Relaxed structures: amorphous SiO2/HfO2 with an oxide layer of 75% Pr and 25% Ta

Each slab has the added oxide between SiO2 below and HfO2 above. Learned potentials melted, quenched and relaxed it. DFT then relaxed only its middle, for up to 12 steps.

A slab (Hf24O110Pr6Si24Ta2), relaxed in r2SCAN:
166
Lattice="10.5 0 0 0 10.5 0 0 0 29" pbc="T T F"
O 4.05 3.231 5.021
O 6.595 4.036 5.093
O 1.349 4.02 5.273
O 7.47 6.649 5.284
O 6.12 1.372 5.43
O 5.039 7.69 5.439
O 3.249 5.728 5.504
Si 5.555 2.891 5.606
O 6.96 9.418 5.641
O 9.084 4.483 5.692
Si 2.902 4.169 5.753
Si 7.578 5.099 5.858
Si 6.583 7.89 5.92
O 8.576 0.774 6.112
Si 0.034 3.964 6.258
Si 3.808 7.034 6.268
Si 7.029 0.372 6.367
O 2.605 8.134 6.377
O 0.008 2.388 6.646
O 0.534 10.145 6.61
Si 9.966 0.881 6.922
O 5.448 2.96 7.212
O 2.979 3.756 7.345
Si 1.488 8.949 7.263
O 0.316 5.029 7.449
O 6.995 5.216 7.393
O 6.71 7.757 7.545
O 4.504 6.445 7.642
O 0.514 7.755 7.819
O 6.599 0.377 7.991
Si 6.077 6.374 8.111
Si 4.164 3.02 8.169
O 2.411 9.719 8.349
O 9.461 0.794 8.452
Si 0.559 6.25 8.46
O 3.743 1.508 8.577
Si 7.971 0.321 9.055
O 1.964 6.087 9.223
Si 2.978 0.353 9.375
O 4.648 3.862 9.427
O 9.629 6.18 9.377
O 6.617 6.192 9.627
O 8.205 9.303 9.599
Si 8.206 5.941 10.237
O 1.962 1.17 10.38
O 7.718 1.227 10.411
O 3.944 9.988 10.373
O 2.003 3.827 10.632
Si 2.263 5.397 10.637
O 8.066 4.526 10.932
Si 8.652 8.697 11.041
O 3.735 5.776 11.245
O 10.268 8.579 11.179
Pr 5.876 3.732 11.264
O 8.148 7.201 11.304
Si 2.437 2.41 11.363
O 2.206 8.251 11.476
O 1.088 6.041 11.64
Si 3.465 9.235 11.707
O 3.945 2.43 11.828
Si 8.006 0.88 12.014
Si 0.799 7.671 12.026
O 4.646 8.216 12.185
O 8.096 9.753 12.158
Si 4.298 6.663 12.504
O 9.428 1.441 12.591
O 1.402 2.472 12.664
O 6.774 1.557 12.788
O 2.936 10.243 12.84
O 5.727 5.942 12.858
Si 0.199 1.787 13.536
O 0.388 7.481 13.573
O 3.266 6.518 13.718
Pr 1.207 5.12 13.923
O 6.791 3.926 14.011
Si 6.566 5.537 14.217
O 0.783 0.545 14.408
O 8.082 6.077 14.389
O 4.28 3.541 14.475
Hf 5.886 2.079 14.585
O 10.372 2.995 14.589
Ta 2.832 0.175 14.678
O 4.666 0.47 14.693
Pr 9.234 7.778 15.482
O 5.835 5.854 15.624
O 2.581 1.894 15.688
Pr 8.578 3.988 15.675
O 2.647 9.138 15.655
O 10.412 5.634 15.773
O 7.394 1.913 15.878
O 2.469 5.155 15.896
Pr 3.882 7.105 15.934
O 7.217 8.765 15.977
Ta 3.628 3.489 16.203
O 5.062 2.293 16.602
Pr 0.704 1.674 17.083
O 10.063 3.717 17.494
Hf 0.916 5.374 17.531
O 4.543 4.603 17.616
O 10.319 10.08 17.564
O 10.458 7.349 17.655
O 2.235 3.524 17.809
O 7.843 6.93 17.814
O 2.448 7.084 17.841
Hf 6.771 8.889 17.823
O 7.853 0.167 17.916
Hf 6.555 1.714 17.94
O 7.403 3.754 17.9
O 2.36 0.138 17.997
O 5.225 7.414 18.094
O 5.34 10.322 18.226
Hf 6.358 5.519 18.306
Hf 1.293 8.884 18.268
O 4.975 2.157 19.216
O 10.186 1.834 19.28
Hf 9.06 3.584 19.329
O 10.297 5.36 19.329
Hf 9.226 0.073 19.374
Hf 3.745 0.411 19.372
Hf 3.648 3.7 19.407
Hf 9.205 7.095 19.378
Hf 3.737 6.943 19.464
O 7.819 8.803 19.74
O 7.71 1.932 19.8
O 5.087 5.406 19.848
O 10.477 8.847 19.794
O 2.854 8.867 19.806
O 2.483 5.402 19.852
O 7.786 5.416 19.865
O 2.577 1.98 19.952
O 3.713 0.154 21.517
O 8.961 0.155 21.51
O 3.71 3.651 21.517
O 8.96 3.652 21.512
O 3.708 7.149 21.511
O 8.957 7.15 21.506
O 6.43 0.15 21.707
O 1.183 0.154 21.711
O 6.429 3.649 21.71
O 1.18 3.652 21.711
O 1.176 7.152 21.7
O 6.428 7.151 21.7
Hf 2.297 1.903 22.002
Hf 7.545 1.901 21.994
Hf 2.294 5.403 21.995
Hf 7.544 5.401 21.989
Hf 2.294 8.901 21.993
Hf 7.544 8.9 21.987
Hf 4.958 0.148 23.102
Hf 10.207 0.15 23.098
Hf 4.957 3.65 23.103
Hf 10.205 3.651 23.1
Hf 4.957 7.149 23.095
Hf 10.205 7.151 23.092
O 0.851 1.902 23.525
O 3.659 1.904 23.481
O 6.102 1.898 23.521
O 8.908 1.903 23.472
O 0.849 5.404 23.519
O 3.658 5.404 23.473
O 6.102 5.402 23.517
O 8.906 5.406 23.468
O 0.851 8.898 23.517
O 3.66 8.899 23.467
O 6.103 8.897 23.517
O 8.909 8.902 23.462

A slab (Hf24O110Pr6Si24Ta2), relaxed in r2SCAN:
166
Lattice="10.5 0 0 0 10.5 0 0 0 29" pbc="T T F"
O 5.556 5.339 5.105
O 2.915 6.08 5.132
O 3.831 10.454 5.144
O 4.749 7.971 5.226
O 6.627 9.704 5.248
O 1.243 9.675 5.379
Si 4.431 6.442 5.61
O 9.223 9.119 5.647
O 7.293 3.114 5.657
Si 5.069 9.499 5.684
O 1.045 4.351 5.766
O 0.517 7.113 5.764
Si 2.395 0.167 5.943
O 1.891 1.73 5.997
Si 1.555 5.878 6.021
O 9.864 2.401 6.069
Si 6.113 4.17 6.103
Si 0.204 8.68 6.156
Si 7.862 9.688 6.325
Si 0.844 2.901 6.502
Si 8.362 2.306 6.635
O 4.822 3.277 6.576
O 8.015 0.734 6.814
O 4.457 6.346 7.225
O 5.171 9.845 7.283
O 6.718 4.893 7.442
O 2.683 10.059 7.429
O 7.599 8.615 7.54
O 1.917 5.953 7.603
O 0.293 8.938 7.763
O 8.348 3.036 8.105
O 0.941 3.118 8.115
Si 4.509 2.993 8.155
Si 3.371 5.82 8.287
Si 4.021 10.445 8.265
O 3.85 1.557 8.354
Si 7.117 3.914 8.686
O 3.652 4.265 8.705
O 5.879 2.947 9.049
O 0.594 0.725 9.053
Si 7.634 8.833 9.13
Si 0.142 9.672 9.206
O 3.22 6.922 9.448
Si 1.036 2.216 9.533
O 8.987 9.677 9.535
O 6.396 9.703 9.616
O 3.967 9.774 9.691
O 7.437 4.765 10.041
O 7.754 7.438 9.996
O 2.454 2.14 10.4
O 5.386 6.344 10.483
O 0.73 9.025 10.547
O 10.46 2.766 10.624
Si 6.981 6.213 10.742
Si 5.247 9.798 10.845
Si 3.961 7.033 10.854
O 4.923 0.894 11.223
Si 3.624 1.877 11.548
O 4.241 8.473 11.595
O 2.978 6.267 11.868
O 6.412 9.424 11.992
Si 10.007 2.227 12.115
O 4.359 3.185 12.13
Pr 8.743 9.776 12.104
O 8.388 1.993 12.163
O 7.131 5.995 12.317
O 0.082 0.727 12.374
Pr 6.585 3.515 12.413
Pr 1.772 9.548 12.525
O 2.915 1.068 12.784
O 10.48 3.315 13.218
Si 2.829 6.293 13.48
O 9.806 8.241 13.499
O 1.736 5.181 13.847
Pr 6 8.036 13.824
O 2.534 7.835 13.947
O 4.331 5.916 14.046
O 9.656 5.63 14.119
O 7.578 9.858 14.2
O 6.448 2.219 14.314
Si 0.317 4.508 14.261
Si 9.517 7.165 14.692
Pr 3.989 1.452 14.817
O 4.61 9.626 14.796
Ta 7.651 0.938 15.108
O 7.949 7.235 15.297
O 9.423 1.088 15.455
O 2.234 10.47 15.564
O 3.661 3.649 15.707
O 0.395 3.94 15.775
O 0.018 7.315 15.949
Hf 3.197 8.659 15.919
Ta 4.145 5.396 15.996
O 5.257 7.305 16.12
O 2.73 6.596 16.186
O 6.069 4.845 16.53
O 6.662 0.668 16.651
Hf 6.903 6.848 17.027
Pr 0.57 0.325 17.214
O 1.8 8.706 17.533
Hf 0.251 3.821 17.722
O 4.208 9.27 17.693
O 9.236 5.55 17.827
O 9.534 2.157 17.886
Hf 0.385 7.222 17.913
O 4.037 5.309 18.013
O 9.714 8.958 17.984
O 4.777 1.988 18.081
O 1.803 2.604 18.187
O 6.964 8.603 18.187
Hf 5.767 10.41 18.25
Hf 5.562 3.955 18.331
O 1.32 5.359 18.416
O 6.644 5.872 18.806
O 2.044 0.246 19.259
O 7.251 3.462 19.299
Hf 2.977 8.978 19.334
O 7.323 0.378 19.429
Hf 3.217 1.871 19.42
Hf 8.528 9.129 19.503
Hf 8.62 1.953 19.579
Hf 8.371 5.338 19.604
O 1.72 7.414 19.608
Hf 2.942 5.761 19.654
O 4.508 0.159 19.917
O 9.767 3.777 19.925
O 9.315 7.205 19.906
O 9.752 0.245 19.968
O 4.146 3.784 19.953
O 4.218 7.287 19.952
O 0.988 1.995 21.556
O 6.238 1.995 21.554
O 0.989 5.495 21.558
O 6.239 5.496 21.556
O 0.992 8.99 21.561
O 6.24 8.993 21.557
O 8.961 1.994 21.748
O 3.712 2.003 21.75
O 3.71 5.505 21.752
O 8.962 5.498 21.752
O 3.712 9 21.752
O 8.963 8.994 21.752
Hf 10.077 0.245 22.039
Hf 4.827 0.251 22.038
Hf 10.077 3.746 22.039
Hf 4.826 3.754 22.038
Hf 10.081 7.246 22.044
Hf 4.829 7.252 22.041
Hf 2.241 2.001 23.14
Hf 7.489 1.994 23.139
Hf 2.241 5.502 23.144
Hf 7.492 5.495 23.141
Hf 2.244 8.999 23.145
Hf 7.492 8.994 23.141
O 6.194 0.249 23.513
O 0.946 0.251 23.514
O 6.195 3.749 23.512
O 0.945 3.751 23.514
O 0.95 7.246 23.519
O 6.2 7.247 23.515
O 8.637 0.245 23.563
O 3.387 0.253 23.563
O 8.636 3.743 23.562
O 3.388 3.753 23.564
O 8.641 7.247 23.569
O 3.393 7.253 23.571

A slab (Hf24O110Pr6Si24Ta2), relaxed in r2SCAN:
166
Lattice="10.5 0 0 0 10.5 0 0 0 29" pbc="T T F"
O 7.792 6.409 5.029
O 9.318 0.576 5.142
O 5.131 6.697 5.137
O 4.4 3.028 5.219
O 6.5 4.325 5.182
O 0.735 9.336 5.166
O 9.634 3.344 5.312
O 1.735 3.892 5.404
O 2.828 7.731 5.426
O 7.236 1.981 5.467
O 10.344 5.91 5.52
Si 6.416 5.857 5.603
Si 8.843 1.992 5.802
Si 5.953 2.95 5.784
O 9.013 8.357 5.782
Si 0.259 4.372 5.923
Si 9.833 9.723 5.879
Si 9.035 6.769 5.984
Si 2.049 9.017 6.024
Si 3.193 3.701 6.132
O 2.794 10.474 6.131
Si 3.943 6.858 6.239
O 3.531 5.275 6.613
O 6.294 5.914 7.233
O 3.059 2.506 7.254
O 9.304 1.963 7.371
O 5.747 2.725 7.373
Si 2.815 0.906 7.484
O 4.352 7.884 7.476
O 1.593 8.544 7.506
O 9.842 10.011 7.479
O 0.318 4.396 7.55
O 8.743 6.346 7.557
Si 10.226 0.905 8.205
O 1.346 0.961 8.175
Si 7.461 5.685 8.335
Si 3.276 8.888 8.338
O 3.918 0.04 8.369
O 7.516 4.09 8.652
Si 6.273 3.062 8.841
Si 0.307 4.435 9.117
O 5.053 3.898 9.549
O 1.845 4.184 9.624
O 10.297 5.846 9.725
O 7.277 6.438 9.744
O 9.934 0.926 9.809
O 6.613 1.763 9.769
O 9.856 3.39 9.874
O 3.212 8.702 9.948
O 5.656 8.341 10.406
Si 10.086 2.142 10.909
Si 6.365 7.004 10.935
O 4.727 0.332 10.993
Si 4.4 9.205 11.012
Si 4.898 4.209 11.121
Si 5.996 1.343 11.239
Si 1.877 3.932 11.232
O 0.316 7.797 11.184
O 5.315 5.778 11.341
Si 0.002 6.234 11.27
O 1.109 2.541 11.545
O 3.408 4.107 11.744
O 5.655 2.918 11.804
O 1.217 5.305 11.908
O 9.027 2.131 12.09
O 7.2 7.456 12.245
O 9.256 5.927 12.293
O 0.313 10.245 12.321
O 6.765 0.729 12.512
Si 0.515 8.713 12.521
O 4.182 8.769 12.526
Si 8.466 7.062 13.177
O 1.625 8.083 13.419
O 9.53 8.3 13.381
Pr 3.362 6.477 13.45
Pr 9.005 0.233 13.673
Pr 7.32 3.231 13.703
O 5.9 5.044 13.832
Pr 5.029 10.391 14.24
O 5.572 2.101 14.741
O 8.125 6.704 14.684
O 9.014 2.131 14.934
O 3.082 4.424 14.972
O 4.78 7.27 15.014
O 7.385 9.745 15.263
O 3.061 1.236 15.435
O 2.131 6.742 15.435
Hf 6.373 5.854 15.534
O 10.485 10.199 15.496
O 0.286 4.405 15.824
Hf 4.154 2.936 15.888
O 7.799 4.304 15.918
Pr 10.482 7.945 15.877
Ta 1.873 5.155 16.416
O 5.008 9.669 16.396
Hf 1.553 0.457 16.477
Hf 9.353 3.108 16.512
O 2.073 9.004 16.519
O 5.396 4.45 16.656
Hf 3.755 7.958 16.673
Ta 6.865 9.124 16.949
O 6.186 7.311 17.116
O 2.552 3.577 17.335
O 0.312 1.868 17.454
O 8.508 8.156 17.546
O 0.665 6.278 17.632
O 3.396 6.219 17.691
O 7.997 2.312 17.847
O 4.736 2.323 17.854
Hf 6.537 3.704 18.24
O 2.193 0.282 18.408
O 4.324 8.557 18.544
O 6.827 10.289 18.481
O 7.923 5.13 18.608
Hf 3.508 3.685 19.069
Pr 4.442 0.327 19.224
Hf 7.955 6.951 19.208
O 5.164 4.832 19.333
O 9.714 10.443 19.388
Hf 8.101 1.14 19.524
Hf 0.691 1.217 19.465
Hf 4.358 6.762 19.501
Hf 1.077 6.534 19.581
O 2.356 5.051 19.844
O 6.349 2.337 19.935
O 2.652 2.215 20.046
O 9.652 2.454 20.031
O 9.736 7.341 20.001
O 6.216 7.52 20.014
O 2.553 7.712 20.056
O 0.902 1.116 21.666
O 4.4 1.117 21.666
O 7.901 1.117 21.668
O 0.902 6.367 21.658
O 4.403 6.368 21.658
O 7.904 6.368 21.66
O 0.903 3.643 21.856
O 4.399 3.642 21.853
O 7.901 3.644 21.856
O 0.902 8.894 21.856
O 4.407 8.896 21.855
O 7.905 8.897 21.852
Hf 2.651 2.525 22.148
Hf 6.15 2.528 22.145
Hf 9.651 2.528 22.147
Hf 2.655 7.78 22.139
Hf 6.155 7.78 22.139
Hf 9.653 7.779 22.142
Hf 0.903 5.115 23.243
Hf 4.401 5.116 23.241
Hf 7.902 5.116 23.243
Hf 0.903 10.363 23.25
Hf 4.405 10.363 23.249
Hf 7.904 10.364 23.249
O 2.65 1.156 23.624
O 6.148 1.16 23.622
O 9.654 1.158 23.622
O 2.651 6.408 23.611
O 6.152 6.411 23.613
O 9.655 6.409 23.615
O 2.653 3.966 23.673
O 6.15 3.97 23.668
O 9.651 3.968 23.671
O 2.655 9.214 23.669
O 6.157 9.216 23.671
O 9.651 9.215 23.674

A slab (Hf24O110Pr6Si24Ta2), relaxed in r2SCAN:
166
Lattice="10.5 0 0 0 10.5 0 0 0 30" pbc="T T F"
O 3.676 7.601 5.487
O 3.082 10.198 5.621
O 5.307 5.463 5.702
O 2.122 2.226 5.784
O 2.661 4.949 5.778
O 0.123 4.007 5.979
O 5.762 9.239 5.994
Si 3.829 6.07 6.084
O 0.396 0.261 6.212
O 7.866 4.524 6.236
O 7.292 7.121 6.228
Si 4.127 9.036 6.166
O 8.884 2.026 6.337
Si 1.704 3.715 6.34
O 8.358 9.813 6.291
Si 1.979 0.696 6.36
Si 6.698 5.622 6.583
Si 9.169 3.607 6.661
Si 7.172 8.71 6.66
Si 9.377 0.523 6.789
O 3.804 6.419 7.667
O 4.008 9.13 7.783
O 1.901 3.538 7.943
O 2.336 0.606 7.954
O 6.119 5.39 8.135
O 9.402 3.874 8.246
O 7.287 8.563 8.294
O 9.405 0.626 8.416
O 8.967 6.445 8.53
Si 3.455 10.267 8.778
Si 4.685 5.792 8.858
Si 9.754 5.168 9.151
O 0.86 5.498 9.204
Si 8.414 7.812 9.204
O 4.608 0.813 9.301
Si 2.022 4.361 9.352
O 9.728 8.787 9.405
O 3.583 4.762 9.489
Si 9.412 10.345 9.818
O 2.711 9.521 10.025
O 5.41 6.34 10.267
O 10.413 0.818 10.638
O 9.291 5.09 10.68
O 7.732 7.63 10.651
O 5.694 9.379 10.708
Si 5.097 0.375 10.793
O 1.642 3.683 10.792
O 8.123 10.167 10.795
O 6.362 3.989 10.993
O 6.191 1.411 11.236
Si 7.133 8.981 11.365
Si 6.116 5.511 11.526
Si 2.731 9.604 11.647
O 3.887 0.262 11.91
Si 6.367 2.765 12.052
Si 0.262 0.8 12.211
Si 9.246 5.65 12.196
O 1.274 10.028 12.28
Si 1.326 3.696 12.395
O 7.565 5.702 12.428
O 3.035 8.292 12.498
O 4.922 5.528 12.634
O 0.964 2.147 12.737
O 7.815 2.598 12.774
O 10.435 4.538 12.85
O 9.742 7.011 12.892
O 6.879 8.714 12.912
O 5.073 2.942 13.013
O 9.461 0.398 13.089
O 2.665 4.165 13.242
Si 4.318 4.298 13.538
Si 8.31 1.381 13.788
Pr 1.12 8.229 14.157
Pr 4.614 8.954 14.182
O 7.025 0.575 14.369
O 2.599 10.243 14.613
Pr 8.028 7.725 14.776
O 9.087 2.049 15.017
O 4.839 4.533 15.03
O 2.834 7.371 15.251
O 5.785 7.454 15.27
Pr 9.504 4.315 15.628
O 0.264 6.601 15.674
O 7.661 5.662 15.753
Hf 5.707 5.849 16.348
Ta 2.557 0.119 16.433
O 7.802 9.076 16.625
O 4.138 9.575 16.64
Pr 7.524 0.985 16.665
O 3.005 1.867 16.721
Hf 2.016 6.314 16.733
O 0.844 9.68 16.693
O 0.888 4.161 16.965
O 3.856 5.579 17.098
O 8.31 3.104 17.163
Pr 3.935 3.503 18.236
O 5.834 7.545 18.22
O 2.222 7.749 18.222
O 6.072 2.25 18.345
O 6.134 4.94 18.363
O 9.464 7.819 18.532
O 9.169 10.395 18.474
O 9.359 5.105 18.61
Hf 7.619 8.777 18.607
O 5.962 10.133 18.558
O 2.515 10.26 18.575
O 2.059 5.244 18.714
Hf 4.274 8.923 18.652
Hf 0.534 9.084 18.651
Ta 0.518 3.973 18.832
Hf 7.655 3.609 18.939
O 1.788 2.573 19.248
O 9.704 2.649 19.357
Hf 5.826 6.193 19.995
Hf 5.863 1.031 20.064
Hf 9.37 6.441 20.129
O 4.138 7.513 20.126
Hf 9.18 0.927 20.183
Hf 2.539 0.983 20.178
O 4.171 2.121 20.191
Hf 2.401 6.484 20.193
O 7.544 7.394 20.16
O 0.675 7.59 20.318
O 7.522 2.147 20.408
O 0.583 10.413 20.414
O 4.132 5.006 20.518
O 4.168 10.099 20.508
O 7.607 10.083 20.546
O 0.529 4.935 20.602
O 7.585 4.933 20.594
O 2.356 0.813 22.226
O 5.856 0.816 22.221
O 9.347 0.815 22.223
O 2.358 6.065 22.231
O 5.86 6.067 22.232
O 9.349 6.066 22.234
O 2.36 3.536 22.419
O 5.857 3.539 22.425
O 9.355 3.539 22.422
O 2.359 8.786 22.422
O 5.862 8.785 22.425
O 9.358 8.785 22.422
Hf 0.609 4.652 22.711
Hf 4.109 4.652 22.713
Hf 7.606 4.656 22.716
Hf 0.608 9.901 22.707
Hf 4.111 9.9 22.706
Hf 7.608 9.902 22.706
Hf 2.358 2.063 23.809
Hf 5.857 2.062 23.809
Hf 9.354 2.065 23.808
Hf 2.359 7.315 23.814
Hf 5.86 7.315 23.819
Hf 9.358 7.316 23.818
O 0.601 0.768 24.179
O 4.11 0.766 24.179
O 7.603 0.769 24.18
O 0.609 3.209 24.232
O 4.106 3.208 24.238
O 7.606 3.211 24.238
O 0.61 6.019 24.186
O 4.109 6.018 24.188
O 7.606 6.019 24.196
O 0.609 8.461 24.237
O 4.109 8.46 24.236
O 7.611 8.463 24.241

A slab (Hf24O110Pr6Si24Ta2), relaxed in r2SCAN:
166
Lattice="10.5 0 0 0 10.5 0 0 0 29" pbc="T T F"
O 2.317 4.683 5.071
O 10.159 4.002 5.233
O 4.77 3.497 5.264
O 4.715 6.122 5.341
O 7.372 3.883 5.623
Si 3.841 4.795 5.663
O 1.594 2.268 5.845
Si 1.159 3.825 5.859
O 6.919 7.622 5.875
O 6.469 1.469 6.096
Si 6.066 3.047 6.147
O 2.811 0.039 6.217
Si 8.874 3.632 6.185
O 8.157 9.908 6.218
Si 5.41 7.195 6.351
O 4.389 8.449 6.419
O 8.982 2.022 6.478
O 9.612 7.793 6.631
Si 7.846 0.887 6.774
Si 8.081 8.376 6.759
Si 2.26 1.358 6.993
Si 3.17 9.232 7.11
O 3.602 4.779 7.262
O 1.856 8.238 7.277
O 1.033 4.197 7.446
O 8.996 4.578 7.507
O 5.712 3.369 7.719
O 3.384 2.216 7.806
Si 0.318 7.854 7.752
O 5.585 6.609 7.866
O 1.217 0.791 8.096
Si 4.162 3.597 8.205
O 7.567 8.204 8.318
O 7.768 0.681 8.359
Si 10.361 4.846 8.36
O 0.245 6.421 8.526
O 3.718 9.927 8.487
O 10.392 9.069 8.729
Si 6.39 7.396 9.034
Si 0.507 0.011 9.323
O 3.938 4.003 9.712
O 10.072 3.993 9.724
O 5.43 8.486 9.719
O 5.669 0.713 9.814
Si 4.688 9.922 9.782
Si 7.293 0.813 9.888
O 10.146 1.218 10.029
O 6.992 6.46 10.237
O 7.892 2.236 10.427
O 1.421 9.989 10.535
Si 9.507 2.637 10.592
O 7.729 10.025 10.793
Si 3.893 4.542 11.21
O 3.9 9.989 11.186
O 4.845 5.842 11.38
O 2.542 7.733 11.368
O 2.432 5.104 11.63
Si 2.47 9.343 11.573
Si 6.251 6.511 11.706
O 9.021 7.898 11.874
Si 7.79 8.928 12.001
O 9.758 3.177 12.071
O 4.434 3.299 12.077
O 6.372 8.051 12.223
Si 2.403 6.534 12.475
Pr 9.571 5.501 12.595
O 7.004 5.588 12.854
O 2.015 9.664 13.078
O 0.941 6.684 13.164
O 7.947 9.753 13.393
Si 4.535 2.825 13.608
O 3.528 6.527 13.609
Pr 10.307 8.951 13.749
O 4.635 1.253 13.847
O 3.109 3.271 14.304
O 5.782 3.65 14.284
Si 6.939 4.766 14.32
O 8.438 4.191 14.419
O 10.472 0.567 14.611
O 9.084 7.073 14.557
Pr 6.086 10.184 14.758
Pr 2.432 0.349 15.102
O 4.115 9.22 15.399
Pr 9.329 2.208 15.493
O 6.673 5.788 15.604
Pr 3.069 7.197 15.677
O 1.136 8.762 15.959
Ta 2.823 3.602 16.149
O 7.137 1.336 16.168
O 1.482 5.017 16.167
Hf 8.175 7.055 16.192
O 1.334 2.214 16.258
O 7.137 8.784 16.55
O 4.17 4.918 16.573
O 4.086 2.131 16.659
O 9.713 6.764 17.522
O 7.494 3.969 17.57
Hf 5.885 1.786 17.665
O 4.682 7.271 17.666
O 10.039 0.219 17.774
O 10.09 3.433 17.8
Hf 5.811 5.242 17.813
O 5.244 10.333 17.843
O 2.153 0.038 17.855
O 1.885 7.075 17.939
Hf 0.808 8.931 17.934
Hf 0.776 5.252 18.104
O 7.128 6.885 18.13
O 2.212 3.582 18.174
Ta 5.958 8.613 18.211
Hf 0.86 1.817 18.27
O 5.355 3.486 18.544
Hf 8.529 3.571 19.241
O 7.361 1.593 19.277
O 9.729 8.694 19.348
Hf 8.822 0.132 19.444
Hf 3.279 7.036 19.428
Hf 3.473 10.483 19.432
O 4.48 5.433 19.492
Hf 8.673 6.877 19.452
O 4.565 1.6 19.639
Hf 3.647 3.463 19.569
O 9.799 5.238 19.583
O 4.553 8.716 19.685
O 7.194 8.945 19.697
O 9.855 1.811 19.773
O 1.965 8.839 19.825
O 2.066 1.714 19.905
O 7.284 5.204 19.919
O 1.933 5.395 19.884
O 3.116 0.027 21.514
O 8.368 0.02 21.522
O 3.114 3.528 21.518
O 8.365 3.525 21.522
O 3.11 7.035 21.516
O 8.362 7.024 21.52
O 0.591 0.027 21.709
O 5.842 0.026 21.715
O 0.589 3.528 21.71
O 5.842 3.527 21.715
O 0.586 7.029 21.71
O 5.837 7.027 21.712
Hf 1.707 1.778 21.999
Hf 6.957 1.776 22.008
Hf 1.703 5.28 22.001
Hf 6.954 5.278 22.006
Hf 1.706 8.778 21.998
Hf 6.955 8.776 22.006
Hf 4.37 0.025 23.1
Hf 9.624 0.024 23.102
Hf 4.37 3.526 23.102
Hf 9.622 3.525 23.103
Hf 4.367 7.028 23.101
Hf 9.62 7.026 23.102
O 0.271 1.775 23.523
O 3.078 1.779 23.471
O 5.518 1.776 23.528
O 8.331 1.778 23.477
O 0.268 5.277 23.525
O 3.074 5.282 23.472
O 5.515 5.277 23.528
O 8.328 5.278 23.476
O 0.27 8.777 23.525
O 3.077 8.783 23.472
O 5.518 8.774 23.528
O 8.328 8.775 23.478
